Relaxed crystal structures

WGaSi (P4/nmm), relaxed in r2SCAN:
{"group": "P4/nmm", "origin": 2, "cell": {"a": 3.381, "c": 8.022}, "sites": [["W", "2c", 0.25, 0.25, 0.2346], ["Ga", "2c", 0.25, 0.25, 0.5882], ["Si", "2a", 0.75, 0.25, 0]]}

WGaSi (P3212), relaxed in r2SCAN:
{"group": "P3_212", "cell": {"a": 4.747, "c": 6.557}, "sites": [["W", "3a", 0.5069, 0.4931, "2/3"], ["Ga", "3a", 0.1679, 0.8321, "2/3"], ["Si", "3a", 0.8425, 0.1575, "2/3"]]}

WGaSi (Fdd2), relaxed in r2SCAN:
{"group": "Fdd2", "cell": {"a": 4.751, "b": 8.662, "c": 8.311}, "sites": [["W", "8a", 0, 0, 0], ["Ga", "8a", 0, 0, 0.3409], ["Si", "8a", 0, 0, 0.6606]]}

WSi (P4/nmm), no spin, relaxed in r2SCAN:
{"group": "P4/nmm", "origin": 2, "cell": {"a": 3.168, "c": 5.576}, "sites": [["W", "2c", 0.25, 0.25, 0.6503], ["Si", "2c", 0.25, 0.25, 0.1248]]}

WGaSi (Cmce), relaxed in r2SCAN:
{"group": "Cmce", "cell": {"a": 4.536, "b": 35.4, "c": 4.545}, "sites": [["Ga", "8f", 0, 0.0347, 0.0679], ["Ga", "8f", 0, 0.0762, 0.525], ["W", "8f", 0, 0.119, 0.006], ["Si", "8f", 0, 0.1532, 0.504], ["Si", "8f", 0, 0.1914, 0.0012], ["W", "8f", 0, 0.2275, 0.5006]]}

W2GaSi2 (P4/nmm), no spin, relaxed in r2SCAN:
{"group": "P4/nmm", "origin": 2, "cell": {"a": 3.207, "c": 13.791}, "sites": [["Ga", "2c", 0.25, 0.25, 0.0511], ["W", "2c", 0.25, 0.25, 0.8377], ["Si", "2c", 0.25, 0.25, 0.2503], ["Si", "2c", 0.25, 0.25, 0.6505], ["W", "2c", 0.25, 0.25, 0.4423]]}

WGaSi (P4/nmm), relaxed in r2SCAN:
{"group": "P4/nmm", "origin": 2, "cell": {"a": 3.186, "c": 117.712}, "sites": [["Si", "2c", 0.25, 0.25, 0.0059], ["W", "2c", 0.25, 0.25, -0.0165], ["W", "2c", 0.25, 0.25, 0.0308], ["Si", "2c", 0.25, 0.25, -0.0412], ["Si", "2c", 0.25, 0.25, 0.0528], ["W", "2c", 0.25, 0.25, -0.0639], ["Si", "2c", 0.25, 0.25, 0.075], ["Si", "2c", 0.25, 0.25, -0.0866], ["W", "2c", 0.25, 0.25, 0.0969], ["W", "2c", 0.25, 0.25, -0.1115], ["Si", "2c", 0.25, 0.25, 0.1218], ["Si", "2c", 0.25, 0.25, -0.1334], ["W", "2c", 0.25, 0.25, 0.1445], ["Si", "2c", 0.25, 0.25, -0.1556], ["Si", "2c", 0.25, 0.25, 0.1672], ["W", "2c", 0.25, 0.25, -0.1776], ["W", "2c", 0.25, 0.25, 0.1921], ["Si", "2c", 0.25, 0.25, -0.2025], ["Si", "2c", 0.25, 0.25, 0.2141], ["W", "2c", 0.25, 0.25, -0.2252], ["Si", "2c", 0.25, 0.25, 0.2362], ["Si", "2c", 0.25, 0.25, -0.2478], ["W", "2c", 0.25, 0.25, 0.2585], ["W", "2c", 0.25, 0.25, -0.272], ["W", "2c", 0.25, 0.25, 0.2854], ["W", "2c", 0.25, 0.25, -0.2983], ["Ga", "2c", 0.25, 0.25, 0.3101], ["Ga", "2c", 0.25, 0.25, -0.3234], ["Ga", "2c", 0.25, 0.25, 0.3374], ["Ga", "2c", 0.25, 0.25, -0.3534], ["Ga", "2c", 0.25, 0.25, 0.3692], ["Ga", "2c", 0.25, 0.25, -0.3844], ["Ga", "2c", 0.25, 0.25, 0.3995], ["Ga", "2c", 0.25, 0.25, -0.4152], ["Ga", "2c", 0.25, 0.25, 0.4307], ["Ga", "2c", 0.25, 0.25, -0.4459], ["Ga", "2c", 0.25, 0.25, 0.4612], ["Ga", "2c", 0.25, 0.25, -0.477], ["Ga", "2c", 0.25, 0.25, 0.4924]]}

WGaSi (Pbcm), relaxed in r2SCAN:
{"group": "Pbcm", "cell": {"a": 19.034, "b": 4.471, "c": 4.464}, "sites": [["Ga", "4d", 0.0388, 0.5686, 0.25], ["Ga", "4d", 0.1688, 0.5008, 0.25], ["W", "4d", 0.254, 0.0004, 0.25], ["Si", "4d", 0.3176, 0.5002, 0.25], ["Si", "4d", 0.3899, 0.0001, 0.25], ["W", "4d", 0.4566, 0.5, 0.25]]}

WGaSi (Cmce), relaxed in r2SCAN:
{"group": "Cmce", "cell": {"a": 4.432, "b": 40.073, "c": 4.44}, "sites": [["Ga", "8f", 0, 0.03, 0.0759], ["Ga", "8f", 0, 0.0661, 0.5728], ["Si", "8f", 0, 0.1263, 0.5033], ["W", "8f", 0, 0.1601, 0.0013], ["W", "8f", 0, 0.2006, 0.5001], ["Si", "8f", 0, 0.2325, -0.0002]]}

W2Ga3Si (Cmce), no spin, relaxed in r2SCAN:
{"group": "Cmce", "cell": {"a": 4.426, "b": 41.359, "c": 4.451}, "sites": [["Ga", "8f", 0, 0.0292, 0.0711], ["Ga", "8f", 0, 0.0656, 0.5696], ["Ga", "8f", 0, 0.1256, 0.4973], ["W", "8f", 0, 0.1642, -0.0013], ["W", "8f", 0, 0.2024, 0.4998], ["Si", "8f", 0, 0.233, -0.0001]]}

WGaSi (Pbcm), relaxed in r2SCAN:
{"group": "Pbcm", "cell": {"a": 56.732, "b": 4.478, "c": 4.47}, "sites": [["Ga", "4d", 0.0129, 0.5816, 0.25], ["Ga", "4d", 0.0548, 0.4188, 0.25], ["Ga", "4d", 0.0806, 0.9186, 0.25], ["Ga", "4d", 0.1227, 0.0761, 0.25], ["Ga", "4d", 0.1485, 0.576, 0.25], ["Ga", "4d", 0.192, 0.4997, 0.25], ["W", "4d", 0.2208, -0.0002, 0.25], ["Si", "4d", 0.2422, 0.4999, 0.25], ["Si", "4d", 0.2664, 0, 0.25], ["W", "4d", 0.2888, 0.4999, 0.25], ["W", "4d", 0.3181, 0, 0.25], ["Si", "4d", 0.3402, 0.5, 0.25], ["Si", "4d", 0.3647, 0, 0.25], ["W", "4d", 0.3869, 0.5, 0.25], ["W", "4d", 0.4164, 0, 0.25], ["Si", "4d", 0.4386, 0.5, 0.25], ["Si", "4d", 0.4631, 0, 0.25], ["W", "4d", 0.4852, 0.5, 0.25]]}

WGaSi (P6122), relaxed in r2SCAN:
{"group": "P6_122", "cell": {"a": 4.747, "c": 13.077}, "sites": [["W", "6b", 0.4912, 0.9824, 0.25], ["Ga", "6b", 0.1579, 0.3158, 0.25], ["Si", "6b", 0.8343, 1.6686, 0.25]]}

WGaSi (P222), relaxed in r2SCAN:
{"group": "P222", "cell": {"a": 4.74, "b": 8.252, "c": 6.544}, "sites": [["W", "1f", 0.5, 0, 0.5], ["W", "1g", 0, 0.5, 0.5], ["W", "4u", 0.7441, 0.2653, 0.167], ["Ga", "2n", 0, 0.1623, 0.5], ["Ga", "4u", 0.2495, 0.0843, 0.1636], ["Si", "2p", 0.5, 0.6628, 0.5], ["Si", "4u", 0.74, 0.5805, 0.1691]]}

WGaSi (P6222), relaxed in r2SCAN:
{"group": "P6_222", "cell": {"a": 4.757, "c": 26.187}, "sites": [["W", "6f", 0, 0.5, 0.046], ["W", "6f", 0.5, 0, 0.1287], ["Ga", "12k", 0.667, 0.8318, 0.041], ["Si", "12k", 0.1539, 0.3135, 0.1248]]}

WGaSi (P-1), no spin, relaxed in r2SCAN:
{"group": "P-1", "cell": {"a": 4.932, "b": 4.764, "c": 7.734, "alpha": 80.45, "beta": 101.49, "gamma": 104.1}, "sites": [["W", "2i", 0.9296, 0.0673, 0.1727], ["W", "2i", 0.4462, 0.5576, 0.708], ["Ga", "2i", 0.1056, 0.5689, 0.3587], ["Ga", "2i", 0.2727, 0.066, 0.5227], ["Si", "2i", 0.7637, 0.5402, 0.0133], ["Si", "2i", 0.613, 0.0772, 0.8599]]}

WGaSi (C2), relaxed in r2SCAN:
{"group": "C2", "cell": {"a": 15.556, "b": 4.737, "c": 8.255, "beta": 122.5}, "sites": [["W", "4c", 0.0868, 0.7543, 0.8244], ["W", "4c", 0.0783, 0.249, 0.343], ["W", "4c", 0.2584, 0.5029, 0.2465], ["Ga", "4c", 0.0842, 0.2492, 0.0064], ["Ga", "4c", 0.0828, 0.7461, 0.166], ["Ga", "4c", 0.2479, 0.005, 0.4147], ["Si", "4c", 0.0829, 0.7404, 0.5003], ["Si", "4c", 0.0836, 0.2706, 0.6629], ["Si", "4c", 0.249, -0.0009, 0.0902]]}
